Relaxed point defects in BaSi3GeO9 (Ama2)

Each is one defect in a periodic cell, named by the atoms that it adds and removes. Nearby atoms may have rearranged, and its site needn't be the most stable one. Unless it was free, the lattice is the bulk crystal's, which may come from another functional.

One O vacancy (Ba6Ge6O53Si18), relaxed in r2SCAN:
83
Lattice="0 -9.7628 -5.7549 0 -19.5256 0 -9.495 6.5085 0" pbc="T T T"
Ge -7.401 -19.966 -5.753
Ba 0.001 -22.804 -5.659
Ba -4.835 -22.703 -5.682
Ba -4.87 -16.339 -5.707
Ba -4.742 -9.775 -5.694
Ba -9.466 -3.32 -5.661
Ge -2.37 -25.704 -5.589
Ge -2.383 -19.172 -5.578
Ge -7.14 -13.381 -5.587
Ge -2.383 -12.654 -5.597
Ge -7.097 -6.88 -5.599
O -2.428 -14.287 -4.96
O -2.354 -20.795 -4.905
O -7.107 -18.296 -4.942
O -7.22 -11.761 -4.892
O -2.416 -7.802 -4.916
O -7.133 -5.256 -4.921
O -7.131 -21.125 -4.269
O -7.147 -8.06 -4.261
O -2.32 -24.534 -4.25
O -2.307 -18.013 -4.222
O -7.117 -14.552 -4.237
O -2.397 -11.49 -4.243
Si -7.138 -17.883 -3.363
Si -2.463 -14.71 -3.372
Si -2.379 -21.232 -3.308
Si -7.121 -11.338 -3.292
Si -2.394 -8.235 -3.307
Si -7.132 -4.829 -3.316
O -3.755 -22.052 -3.201
O -1.035 -22.098 -3.17
O -8.49 -17.001 -3.206
O -3.811 -15.558 -3.243
O -1.107 -15.579 -3.239
O -5.749 -10.52 -3.219
O -3.748 -9.076 -3.152
O -1.022 -9.07 -3.206
O -8.513 -4.021 -3.194
O -5.779 -3.985 -3.175
O -5.776 -17.043 -3.14
O -8.459 -10.465 -3.078
Si -7.134 -1.318 -2.667
Si -2.315 -18.259 -2.599
Si -7.13 -14.318 -2.611
Si -2.398 -11.751 -2.615
Si -7.146 -7.803 -2.639
Si -2.372 -5.246 -2.617
O -2.333 -19.889 -2.36
O -2.39 -13.392 -2.418
O -7.144 -12.681 -2.36
O -2.373 -6.88 -2.385
O -7.124 -6.176 -2.387
O -7.186 0.315 -2.396
Si -0.093 -16.189 -2.047
O -3.633 -17.69 -1.879
O -0.959 -17.729 -1.862
Si -9.487 -16.297 -1.934
Si -4.747 -16.283 -1.932
O -5.816 -14.855 -1.859
O -8.47 -14.835 -1.892
O -3.721 -11.237 -1.86
O -1.065 -11.232 -1.882
Si -4.795 -9.804 -1.887
Si -0.015 -9.794 -1.932
O -8.529 -8.29 -1.942
O -5.831 -8.346 -1.91
O -3.705 -4.696 -1.907
O -1.041 -4.726 -1.87
Si -4.76 -3.25 -1.932
O -8.45 -1.863 -1.889
O -5.808 -1.816 -1.882
O -3.741 -15.411 -0.719
O -5.762 -10.578 -0.668
O -0.959 -8.961 -0.676
O -8.566 -4.112 -0.656
O -3.799 -2.417 -0.684
O -8.518 2.416 -0.686
O -0.847 -15.582 -0.611
O -3.835 -8.96 -0.623
O -5.686 -4.061 -0.635
O -0.918 -2.463 -0.629
O -5.617 2.442 -0.601
Ba -9.46 -0.035 -0.066
